Relaxed structures: Cmcm YGe(001) on P21/c Ca3WO6(10-1)

4 cells of YGe(001) on 2 of Ca3WO6(10-1), with [1-10] along [010]; the film is strained by +2.6% and −1.3% in the plane and +0.3% along its normal. The learned potential PET-MAD placed the film on the substrate, for up to three pairs of terminations. DFT then relaxed up to 6 Å on each side of the interface, with the rest of the substrate held and the rest of the film rigid, and the same atoms of each slab alone.

The interface (42 Ca, 24 Ge, 84 O, 14 W and 24 Y atoms), relaxed in r2SCAN+rVV10:
188
Lattice="5.8114 0 0 0 15.9344 0 0 0 44.8" pbc="T T F"
O 2.366 0.065 7.154
O 2.366 8.032 7.154
O 5.519 5.628 7.346
O 5.519 13.596 7.346
O 1.772 3.934 7.37
O 1.772 11.901 7.37
O 5.457 2.253 7.754
Ca 3.141 6.052 7.794
Ca 0.332 7.881 7.824
O 5.457 10.22 7.754
Ca 3.141 14.019 7.794
Ca 0.332 15.848 7.824
Ca 3.099 1.993 7.905
Ca 3.099 9.96 7.905
W 0.107 4.007 8.146
W 0.107 11.974 8.146
O 4.139 4.222 8.958
O 4.139 12.189 8.958
O 4.166 7.488 9.392
O 4.166 15.455 9.392
O 0.795 4.114 9.841
O 0.795 12.081 9.841
O 1.391 7.254 9.856
O 1.391 15.222 9.856
O 2.544 1.683 10.138
O 2.544 9.65 10.138
Ca 2.905 3.918 10.805
Ca 5.475 5.966 10.781
W 2.931 7.864 10.782
Ca 2.905 11.885 10.805
Ca 5.475 13.933 10.781
W 2.931 15.831 10.782
Ca 0.385 1.935 11.086
Ca 0.385 9.902 11.086
O 3.231 6.091 11.485
O 3.231 14.058 11.485
O 4.498 0.533 11.798
O 4.498 8.5 11.798
O 4.762 3.484 12.053
O 4.762 11.451 12.053
O 1.89 0.329 12.398
O 1.89 8.296 12.398
O 1.604 3.344 12.669
O 1.604 11.311 12.669
O 0.311 5.707 12.947
O 0.311 13.674 12.947
Ca 3.253 1.875 13.494
Ca 3.253 9.842 13.494
W 0 3.916 13.586
Ca 0 7.899 13.586
W 0 11.883 13.586
Ca 0 15.867 13.586
Ca 2.558 5.956 13.678
Ca 2.558 13.924 13.678
O 5.5 2.125 14.225
O 5.5 10.092 14.225
O 4.208 4.488 14.504
O 4.208 12.455 14.504
O 3.922 7.502 14.775
O 3.922 15.469 14.775
O 1.016 4.33 15.157
O 1.016 12.297 15.157
O 1.302 7.344 15.428
O 1.302 15.311 15.428
O 2.595 1.74 15.706
O 2.595 9.707 15.706
Ca 2.906 3.933 16.345
Ca 5.464 5.876 16.253
W 2.906 7.916 16.345
Ca 2.906 11.9 16.345
Ca 5.464 13.843 16.253
W 2.906 15.883 16.345
Ca 0.348 1.99 16.438
Ca 0.348 9.957 16.438
O 3.217 6.125 16.984
O 3.217 14.092 16.984
O 4.51 0.521 17.263
O 4.51 8.488 17.263
O 4.796 3.536 17.534
O 4.796 11.503 17.534
O 1.89 0.363 17.916
O 1.89 8.33 17.916
O 1.604 3.378 18.187
O 1.604 11.345 18.187
O 0.311 5.741 18.465
O 0.311 13.708 18.465
Ca 3.253 1.909 19.012
Ca 3.253 9.876 19.012
W 0 3.95 19.104
Ca 0 7.933 19.104
W 0 11.917 19.104
Ca 0 15.9 19.104
Ca 2.558 5.99 19.197
Ca 2.558 13.957 19.197
O 5.5 2.159 19.743
O 5.5 10.126 19.743
O 4.208 4.522 20.022
O 4.208 12.489 20.022
O 3.922 7.536 20.293
O 3.922 15.503 20.293
O 1.071 12.352 20.64
O 1.013 4.382 20.678
O 1.244 7.409 20.941
O 1.331 15.345 20.927
O 2.627 1.771 21.223
O 2.621 9.739 21.179
Ca 5.535 13.934 21.694
Ca 5.431 5.891 21.806
Ca 0.295 9.65 21.821
Ca 2.968 11.876 21.836
Ca 2.852 3.933 21.862
W 2.875 7.961 21.906
W 2.954 15.9 21.885
Ca 0.355 1.901 21.963
O 3.098 6.152 22.512
O 3.317 14.099 22.487
O 4.539 0.498 22.788
O 4.846 3.678 22.87
O 4.41 8.46 22.928
O 5.138 11.54 22.877
O 1.688 8.498 23.283
O 1.859 0.462 23.36
O 1.58 3.619 23.933
O 0.725 13.733 23.892
O 2.154 11.587 23.96
O 0.024 5.764 24.202
W 0.324 11.953 24.32
W 5.583 3.872 24.548
Ca 3.246 1.634 24.718
Ca 2.412 5.726 24.698
Ca 5.734 7.967 24.805
Ca 3.06 13.695 24.754
Ca 0.206 15.814 24.78
O 5.55 2.084 24.919
Ca 2.63 9.659 25.183
O 0.402 10.356 25.36
O 3.897 4.018 25.509
O 4.998 12.582 25.616
O 3.987 15.538 25.56
O 1.895 7.614 25.795
Y 5.485 11.306 27.437
Ge 1.375 0.831 27.596
Y 2.986 3.557 27.606
Ge 0.153 4.636 27.608
Ge 2.515 12.502 27.642
Y 4.041 15.406 27.642
Ge 4.328 8.518 27.659
Y 1.449 7.416 27.82
Ge 2.868 1.273 29.627
Y 5.775 2.39 29.633
Y 4.391 6.298 29.632
Ge 5.773 9.215 29.634
Y 2.802 10.302 29.631
Ge 4.209 13.122 29.554
Y 1.282 14.321 29.61
Ge 1.585 5.167 29.659
Ge 1.11 0.537 31.642
Ge 4.042 8.494 31.65
Y 5.582 11.398 31.646
Ge 2.54 12.485 31.646
Y 4.135 15.375 31.627
Y 2.757 3.42 31.684
Ge 5.532 4.511 31.675
Y 1.282 7.407 31.663
Ge 2.901 1.231 33.621
Y 5.716 2.333 33.63
Ge 1.448 5.215 33.621
Y 4.264 6.317 33.63
Ge 5.806 9.198 33.621
Y 2.811 10.3 33.63
Ge 4.354 13.182 33.621
Y 1.358 14.284 33.63
Ge 1.154 0.537 35.64
Ge 5.513 4.52 35.64
Ge 4.06 8.504 35.64
Ge 2.607 12.488 35.64
Y 2.695 3.419 35.672
Y 1.242 7.402 35.672
Y 5.6 11.386 35.672
Y 4.147 15.369 35.672
Y 5.758 2.354 37.605
Y 4.306 6.338 37.605
Y 2.853 10.321 37.605
Y 1.4 14.305 37.605
Ge 2.644 1.114 37.662
Ge 1.191 5.098 37.662
Ge 5.55 9.082 37.662
Ge 4.097 13.065 37.662

The strained slab of Cmcm YGe(001) alone (24 Ge and 24 Y atoms), relaxed in r2SCAN+rVV10:
48
Lattice="5.8114 0 0 0 15.9344 0 0 0 23.04" pbc="T T F"
Ge 1.477 0.709 6.47
Ge 0.024 4.692 6.47
Ge 4.383 8.676 6.47
Ge 2.93 12.66 6.47
Y 2.734 3.453 6.562
Y 1.28 7.436 6.562
Y 5.639 11.42 6.562
Y 4.186 15.404 6.562
Ge 2.914 1.259 8.508
Y 5.765 2.387 8.477
Ge 1.462 5.242 8.508
Y 4.312 6.37 8.477
Ge 0.009 9.226 8.508
Y 2.86 10.354 8.477
Ge 4.367 13.21 8.508
Y 1.407 14.338 8.477
Ge 1.173 0.578 10.518
Y 2.754 3.468 10.518
Ge 5.531 4.561 10.518
Y 1.301 7.452 10.518
Ge 4.078 8.545 10.518
Y 5.66 11.435 10.518
Ge 2.626 12.528 10.518
Y 4.207 15.419 10.518
Ge 2.919 1.265 12.491
Y 5.735 2.367 12.499
Ge 1.466 5.249 12.491
Y 4.282 6.351 12.499
Ge 0.013 9.232 12.491
Y 2.829 10.334 12.499
Ge 4.372 13.216 12.491
Y 1.376 14.318 12.499
Ge 1.173 0.571 14.509
Y 2.713 3.453 14.542
Ge 5.531 4.555 14.509
Y 1.26 7.436 14.542
Ge 4.078 8.538 14.509
Y 5.619 11.42 14.542
Ge 2.625 12.522 14.509
Y 4.166 15.403 14.542
Ge 2.662 1.149 16.532
Y 5.777 2.388 16.474
Ge 1.209 5.132 16.532
Y 4.324 6.372 16.474
Ge 5.568 9.116 16.532
Y 2.871 10.355 16.474
Ge 4.115 13.099 16.532
Y 1.418 14.339 16.474

The interface (42 Ca, 24 Ge, 84 O, 14 W and 24 Y atoms), relaxed in r2SCAN+rVV10:
188
Lattice="5.8114 0 0 0 15.9344 0 0 0 44.8" pbc="T T F"
O 4.679 3.481 6.949
O 4.679 11.448 6.949
O 1.676 3.552 7.555
O 1.676 11.519 7.555
O 0.28 5.779 7.918
O 0.28 13.746 7.918
W 0.022 3.929 8.217
W 0.022 11.896 8.217
Ca 3.292 2.327 8.487
Ca 3.292 10.294 8.487
Ca 5.709 7.863 8.559
Ca 5.709 15.831 8.559
Ca 2.484 5.66 8.745
Ca 2.484 13.627 8.745
O 5.578 2.057 8.947
O 5.578 10.024 8.947
O 4.195 4.346 9.435
O 3.703 7.559 9.401
O 4.195 12.313 9.435
O 3.703 15.527 9.401
O 1.029 4.245 10.043
O 1.029 12.212 10.043
O 1.217 7.358 10.282
O 1.217 15.325 10.282
O 2.586 1.754 10.578
O 2.586 9.721 10.578
Ca 5.485 5.728 11.061
Ca 5.485 13.695 11.061
Ca 0.319 2.082 11.152
W 2.876 7.927 11.155
Ca 0.319 10.049 11.152
W 2.876 15.895 11.155
Ca 2.878 3.923 11.267
Ca 2.878 11.89 11.267
O 3.211 6.125 11.737
O 3.211 14.092 11.737
O 4.505 0.484 11.998
O 4.505 8.452 11.998
O 4.776 3.496 12.396
O 4.776 11.463 12.396
O 1.89 0.329 12.741
O 1.89 8.296 12.741
O 1.604 3.344 13.012
O 1.604 11.311 13.012
O 0.311 5.707 13.29
O 0.311 13.674 13.29
Ca 3.253 1.875 13.837
Ca 3.253 9.842 13.837
W 0 3.916 13.929
Ca 0 7.899 13.929
W 0 11.883 13.929
Ca 0 15.867 13.929
Ca 2.558 5.956 14.021
Ca 2.558 13.924 14.021
O 5.5 2.125 14.568
O 5.5 10.092 14.568
O 4.208 4.488 14.847
O 4.208 12.455 14.847
O 3.922 7.502 15.118
O 3.922 15.469 15.118
O 1.016 4.33 15.5
O 1.016 12.297 15.5
O 1.302 7.344 15.771
O 1.302 15.311 15.771
O 2.595 1.74 16.049
O 2.595 9.707 16.049
Ca 5.464 5.876 16.596
Ca 5.464 13.843 16.596
Ca 2.906 3.933 16.688
W 2.906 7.916 16.688
Ca 2.906 11.9 16.688
W 2.906 15.883 16.688
Ca 0.348 1.99 16.78
Ca 0.348 9.957 16.78
O 3.217 6.125 17.327
O 3.217 14.092 17.327
O 4.51 0.521 17.606
O 4.51 8.488 17.606
O 4.796 3.536 17.877
O 4.796 11.503 17.877
O 1.89 0.363 18.259
O 1.89 8.33 18.259
O 1.604 3.378 18.53
O 1.604 11.345 18.53
O 0.311 5.741 18.808
O 0.311 13.708 18.808
Ca 3.253 1.909 19.355
W 0 3.95 19.447
Ca 0 7.933 19.447
Ca 3.253 9.876 19.355
W 0 11.917 19.447
Ca 0 15.9 19.447
Ca 2.558 5.99 19.54
Ca 2.558 13.957 19.54
O 5.5 2.159 20.086
O 5.5 10.126 20.086
O 4.208 4.522 20.365
O 4.208 12.489 20.365
O 3.922 7.536 20.636
O 3.922 15.503 20.636
O 0.984 4.375 21.027
O 1.049 12.344 20.984
O 1.297 7.363 21.333
O 1.278 15.379 21.282
O 2.617 9.7 21.542
O 2.611 1.771 21.67
Ca 2.856 3.998 22.14
Ca 5.446 5.929 22.146
Ca 2.965 11.839 22.115
Ca 5.49 13.837 22.111
W 2.914 7.936 22.247
W 2.899 15.865 22.194
Ca 0.279 1.959 22.293
Ca 0.386 9.955 22.311
O 3.213 14.042 22.688
O 3.173 6.14 22.899
O 4.487 0.45 23.212
O 4.527 8.458 23.198
O 4.886 11.495 23.306
O 4.663 3.516 23.39
O 1.867 0.241 23.82
O 1.897 8.468 23.789
O 1.489 3.431 24.027
O 1.691 11.524 23.983
O 0.274 13.81 24.322
O 0.241 5.768 24.399
Ca 3.13 1.968 24.581
Ca 2.545 13.71 24.735
Ca 3.282 10.146 24.91
W 5.663 3.932 24.972
Ca 0.096 7.963 24.989
W 5.794 12.016 24.962
Ca 0.035 -0.001 25.12
Ca 2.428 5.619 25.085
O 5.157 2.141 25.609
O 5.681 10.133 25.612
O 4.135 12.387 25.612
O 4.22 4.681 25.962
O 1.06 12.444 26.484
O 0.862 4.095 26.617
Ge 1.733 2.431 27.54
Ge 2.049 7.231 27.619
Y 0.752 10.217 27.705
Y 4.439 1.887 27.76
Y 5.227 5.614 27.753
Ge 5.058 14.882 27.892
Y 2.245 13.61 28.018
Ge 3.632 10.993 28.071
Y 2.201 4.724 29.729
Ge 0.617 7.695 29.689
Y 3.607 8.681 29.777
Ge 3.651 15.657 29.838
Y 0.853 0.762 29.854
Ge 5.075 3.696 29.907
Y 5.088 12.721 29.945
Ge 2.123 11.553 30.005
Ge 0.976 2.984 31.845
Y 5.206 5.865 31.815
Ge 2.409 6.915 31.815
Y 3.773 1.907 31.85
Y 0.814 9.781 31.886
Ge 3.851 10.892 31.913
Y 2.297 13.849 31.883
Ge 5.312 14.94 31.87
Y 0.748 0.772 33.844
Ge 5.017 3.654 33.836
Y 2.201 4.756 33.844
Ge 0.658 7.638 33.836
Y 3.654 8.74 33.844
Ge 2.111 11.621 33.836
Y 5.107 12.723 33.844
Ge 3.564 15.605 33.836
Y 3.77 1.858 35.887
Ge 0.952 2.96 35.855
Y 5.223 5.842 35.887
Ge 2.405 6.944 35.855
Y 0.864 9.825 35.887
Ge 3.857 10.927 35.855
Y 2.317 13.809 35.887
Ge 5.31 14.911 35.855
Y 0.706 0.794 37.819
Y 2.159 4.777 37.819
Y 3.612 8.761 37.819
Y 5.065 12.744 37.819
Ge 5.274 3.538 37.877
Ge 0.915 7.521 37.877
Ge 2.368 11.505 37.877
Ge 3.821 15.488 37.877
